Relaxed surfaces of Y2B3C2 (Cmmm)

Miller indices refer to the conventional cell with roughly a = 3.4 Å, b = 13.6 Å, c = 3.6 Å. A slab's termination, or an adsorbate's site, needn't be the most stable one. Unless it was free, the lattice is the bulk crystal's, which may come from another functional.

A (111) slab with Y4 beyond the crystal's formula (24 B, 16 C and 20 Y atoms), relaxed in LDA:
60
Lattice="6.9857 0 0 -1.5882 9.6427 0 0 0 25.9395" pbc="T T F"
Y 5.416 2.139 8.003
Y 4.465 7.211 8.029
B 3.089 9.363 8.013
C 4.54 9.541 7.992
B 0.558 0.194 8.17
C 1.951 0.381 8.41
Y 1.859 2.724 8.502
Y 1.148 7.755 8.506
B 3.416 0.676 8.702
B 3.791 1.945 10.061
B 2.998 6.884 10.217
Y 4.477 4.503 10.338
C 5.27 2.163 10.351
B -0.311 2.5 10.432
C 4.48 6.987 10.376
B -1.08 7.161 10.499
Y 3.709 9.358 10.463
C 1.084 2.619 10.746
C 0.306 7.452 10.725
Y 1.053 5.107 10.841
Y 1.878 0.278 10.903
B 2.548 2.901 11.046
B 1.755 7.722 11.128
B 2.933 4.102 12.422
B 2.115 8.947 12.527
Y 4.399 1.88 12.714
C 4.408 4.355 12.727
Y 3.615 6.693 12.73
B 5.809 4.592 12.891
C 3.589 9.162 12.854
B 4.986 9.392 13.049
C 0.221 4.821 13.086
Y 0.999 2.46 13.226
Y 0.195 7.29 13.209
C -0.599 9.628 13.213
B 1.694 5.036 13.413
B 2.465 0.238 13.517
B 2.054 6.261 14.812
B 2.85 1.439 14.893
Y 3.52 4.063 15.037
Y 2.756 8.877 15.098
C 4.313 1.722 15.193
C 3.503 6.531 15.215
B 4.89 6.822 15.441
B 5.708 1.841 15.507
Y 0.1 4.625 15.476
C 0.127 2.177 15.588
C -0.67 6.997 15.563
Y -0.668 9.48 15.601
B 0.811 7.099 15.722
B 1.606 2.396 15.878
B 1.981 3.665 17.237
Y 3.539 1.617 17.438
Y 2.661 6.229 17.433
C 3.447 3.96 17.53
B 4.84 4.147 17.77
Y -0.018 2.202 17.937
C -0.73 4.442 17.948
B 0.721 4.62 17.926
Y -0.656 6.773 17.91

A (111) slab with Y6 beyond the crystal's formula (24 B, 16 C and 22 Y atoms), relaxed in LDA:
62
Lattice="6.9857 0 0 -1.5882 9.6427 0 0 0 29.0427" pbc="T T F"
Y 1.025 7.358 7.859
B 2.921 6.724 9.427
Y 4.403 4.565 9.495
C 4.408 6.895 9.517
Y 3.703 9.152 9.455
B -1.181 7.24 9.676
C 0.249 7.316 9.986
Y 1.805 0.126 10.051
Y 1.074 5.004 10.126
B 1.708 7.655 10.332
B 2.133 8.95 11.591
B 2.953 4.212 11.737
C 3.626 9.152 11.838
Y 4.434 1.854 11.855
C 4.438 4.342 11.855
Y 3.637 6.702 11.921
B 5.862 4.498 12.046
B 5.029 9.464 11.985
C 0.251 4.781 12.348
C -0.565 9.598 12.322
Y 1.006 2.439 12.446
Y 0.224 7.262 12.471
B 2.493 0.248 12.616
B 1.715 5.055 12.69
B 2.919 1.455 13.976
B 2.115 6.292 14.047
C 4.406 1.707 14.233
Y 3.615 4.043 14.236
Y 2.81 8.877 14.223
C 3.597 6.52 14.342
B 5.803 1.928 14.472
B 4.993 6.754 14.571
C 0.212 2.162 14.701
Y 0.194 4.638 14.807
C -0.597 6.974 14.81
Y -0.589 9.447 14.82
B 1.694 2.389 14.996
B 0.891 7.226 15.067
B 2.094 3.626 16.353
B 1.316 8.433 16.427
Y 3.585 1.42 16.572
Y 2.803 6.242 16.597
C 3.559 3.9 16.694
C 2.786 8.726 16.72
B 4.933 4.183 16.997
Y 0.172 1.979 17.122
B 4.178 8.86 17.057
C -0.629 4.339 17.188
Y -0.625 6.828 17.188
C -1.405 9.172 17.204
B 0.856 4.469 17.306
B 0.088 9.374 17.452
B 2.101 1.026 18.711
Y 2.735 3.677 18.917
Y 2.005 8.556 18.992
C 3.561 1.366 19.056
B 4.99 1.441 19.367
C 6.387 1.787 19.526
Y -0.593 4.116 19.548
B 0.888 1.958 19.615
Y -1.481 9.172 19.588
Y 2.784 1.323 21.184

A (111) slab with C2Y4 beyond the crystal's formula (24 B, 18 C and 20 Y atoms), relaxed in LDA:
62
Lattice="6.9857 0 0 -1.5882 9.6427 0 0 0 26.7872" pbc="T T F"
Y 1.605 2.294 7.835
Y 0.93 8.091 7.885
C 3.084 0.64 8.395
B 3.634 1.859 9.298
B 2.847 6.905 9.345
Y 4.298 4.472 9.4
C 4.328 7.007 9.406
Y 3.562 9.375 9.421
C 5.117 2.184 9.472
B 5.739 7.231 9.629
B 6.508 2.376 9.731
C 0.932 2.568 10.026
C 0.143 7.441 10.001
Y 0.958 5.088 10.102
Y 1.706 0.258 10.326
B 2.414 2.866 10.308
B 1.621 7.695 10.349
B 2.891 4.099 11.61
B 2.104 8.929 11.696
C 4.393 4.355 11.814
Y 3.592 6.69 11.813
Y 4.381 1.879 11.886
C 3.597 9.179 11.887
B 5.775 4.571 12.147
B 4.975 9.406 12.235
C 0.183 4.804 12.404
Y 0.182 7.27 12.542
Y 0.98 2.467 12.57
C -0.627 9.612 12.561
B 1.673 5.056 12.672
B 2.455 0.235 12.812
B 2.148 6.276 13.975
B 2.93 1.455 14.116
Y 3.623 4.044 14.217
C 3.642 6.542 14.226
Y 2.834 8.883 14.245
C 4.421 1.707 14.383
B 5.814 1.94 14.641
B 5.025 6.748 14.552
Y 0.222 4.632 14.901
C -0.582 6.974 14.9
C 0.211 2.156 14.973
Y -0.577 9.463 14.974
B 0.911 7.225 15.091
B 1.712 2.412 15.178
B 1.394 8.459 16.438
B 2.189 3.645 16.479
Y 2.898 6.253 16.461
Y 3.645 1.423 16.685
C 3.671 3.943 16.761
C 2.872 8.712 16.786
B 5.081 4.135 17.056
B 4.261 8.923 17.158
C -0.513 4.327 17.315
Y 0.305 2.039 17.388
Y -0.547 6.779 17.367
C -1.313 9.147 17.381
B 0.169 9.249 17.443
B 0.969 4.652 17.489
C 1.519 5.872 18.393
Y 2.085 8.062 18.902
Y 2.998 4.217 18.952

A (111) slab (15 B, 10 C and 10 Y atoms), relaxed in LDA:
35
Lattice="4.8863 0 0 1.1353 6.8928 0 0 0 25.9395" pbc="T T F"
C 5.845 6.069 7.922
B 0.894 4.632 7.977
Y 3.411 5.664 8.009
B 4.725 0.617 8.104
C 4.727 2.009 8.356
Y 2.293 2.411 8.453
B 4.693 3.495 8.673
B 3.581 4.077 10.097
Y 1.138 5.189 10.412
C 3.584 5.576 10.366
B 2.444 0.102 10.556
C 2.436 1.519 10.726
Y 4.885 1.908 10.834
B 2.437 2.999 11.078
B 1.311 3.56 12.478
Y 3.752 4.65 12.73
C 1.321 5.045 12.813
B 1.308 6.462 12.97
C 5.046 0.986 13.126
Y 2.615 1.381 13.209
B 5.056 2.471 13.461
B 3.93 3.032 14.862
Y 1.482 4.123 15.105
C 3.931 4.512 15.214
B 3.923 5.929 15.384
Y 0.342 0.842 15.528
C 2.783 0.455 15.573
B 2.785 1.954 15.842
B 1.674 2.537 17.266
Y 4.073 3.62 17.487
C 1.639 4.022 17.583
B 1.642 5.414 17.836
Y 2.955 0.368 17.931
B 0.587 1.399 17.963
C 1.658 6.855 18.017

A (111) slab with Y2 beyond the crystal's formula (30 B, 20 C and 22 Y atoms), relaxed in LDA:
72
Lattice="4.8863 0 0 2.2705 13.7856 0 0 0 29.0427" pbc="T T F"
Y 2.732 2.222 7.885
B 4.609 10.998 9.428
Y 2.23 12.096 9.431
C 4.672 12.449 9.398
B 3.537 4.06 9.453
Y 1.163 5.086 9.521
C 3.6 5.525 9.509
B 2.42 0.073 9.682
B 3.583 6.964 9.659
C 3.55 8.372 9.872
Y 5.992 8.803 9.943
C 2.577 1.477 9.992
B 3.517 9.87 10.143
Y 5.012 1.882 10.157
B 2.48 2.968 10.343
B 2.389 10.493 11.554
B 1.345 3.584 11.694
C 2.399 11.998 11.802
Y 3.797 4.691 11.947
C 1.349 5.091 11.918
Y 4.836 11.608 11.856
B 1.303 6.511 12.094
B 2.457 13.403 12.101
C 6.134 7.932 12.231
C 0.24 1.014 12.407
Y 3.695 8.324 12.351
Y 2.682 1.415 12.489
B 6.133 9.423 12.556
B 5.111 2.508 12.733
B 5.01 10.025 13.948
B 3.978 3.113 14.083
Y 2.559 11.117 14.174
C 5.008 11.521 14.246
Y 1.534 4.212 14.302
C 3.983 4.611 14.378
B 3.924 6.031 14.521
B 5.059 12.924 14.521
C 3.865 7.451 14.664
Y 1.427 7.85 14.741
C 2.84 0.542 14.797
Y 0.402 0.945 14.869
B 3.869 8.949 14.959
B 2.837 2.037 15.094
B 2.737 9.554 16.31
B 1.715 2.639 16.487
Y 5.165 10.647 16.553
C 2.721 11.048 16.636
Y 4.152 3.738 16.692
C 1.713 4.13 16.812
B 1.658 5.551 16.949
B 2.774 12.444 16.942
C 1.612 6.972 17.125
Y 4.05 7.372 17.096
C 0.562 0.064 17.241
Y 3.011 0.455 17.187
B 1.616 8.479 17.349
B 0.572 1.569 17.488
B 5.367 9.094 18.7
B 4.331 2.192 18.9
Y 2.836 10.18 18.886
Y 1.855 3.259 19.099
C 5.27 10.585 19.051
C 4.297 3.691 19.171
B 4.264 5.098 19.384
B 5.427 11.99 19.36
C 4.247 6.537 19.534
Y 1.798 6.976 19.521
B 3.238 1.064 19.615
B 4.31 8.002 19.59
C 5.446 13.399 19.644
Y 3.002 13.752 19.611
Y 5.116 9.84 21.158

A (111) slab with B2Y4 beyond the crystal's formula (26 B, 16 C and 20 Y atoms), relaxed in LDA:
62
Lattice="7.8473 0 0 -3.176 8.5839 0 0 0 25.9395" pbc="T T F"
C 1.571 4.782 7.917
Y 0.085 2.949 7.978
B 0.331 5.582 8.017
Y 2.404 6.949 8.022
B 2.851 4.112 8.123
C 4.123 3.485 8.376
Y 3.304 1.148 8.517
Y 5.63 5.451 8.514
B 5.406 2.915 8.85
B -0.002 7.052 8.771
B 6.492 3.512 10.106
B 1.025 7.812 10.072
Y 6.292 0.839 10.319
C -0.031 2.773 10.322
Y 0.801 5.087 10.412
C 2.32 7.051 10.365
B 1.201 2.043 10.461
B 3.636 6.476 10.485
C 2.468 1.423 10.725
C 4.81 5.71 10.775
Y 3.96 3.393 10.921
Y -1.538 7.689 10.859
B 3.781 0.727 11.079
B -1.728 5.025 11.112
B 4.829 1.446 12.448
B -0.677 5.742 12.48
C 6.148 0.731 12.73
Y -0.88 3.062 12.702
Y 1.447 7.361 12.689
C 0.626 5.02 12.811
B 7.406 0.072 12.903
B 1.855 4.329 13.037
C -2.388 7.964 13.129
Y 2.294 1.339 13.238
C 3.113 3.67 13.209
Y 4.638 5.624 13.25
B 4.432 2.955 13.491
B -1.085 7.242 13.46
B -0.034 7.959 14.827
B 5.48 3.673 14.86
Y 5.301 1.007 15.018
Y -0.224 5.295 15.08
C -1.054 2.978 15.214
C 1.275 7.275 15.164
B 0.213 2.358 15.479
B 2.449 6.509 15.455
Y -2.564 7.898 15.528
C 1.444 1.628 15.618
Y 2.969 3.562 15.621
C 3.765 5.934 15.574
B 2.769 0.888 15.833
B 5.06 5.172 15.867
B 3.855 1.485 17.09
B -1.76 5.932 17.169
Y 5.957 3.252 17.422
Y 0.455 7.533 17.426
C 5.138 0.916 17.563
B 6.41 0.289 17.817
Y 3.681 6.035 17.918
B -2.093 7.403 17.922
Y 1.329 1.452 17.962
C 4.514 8.202 18.023
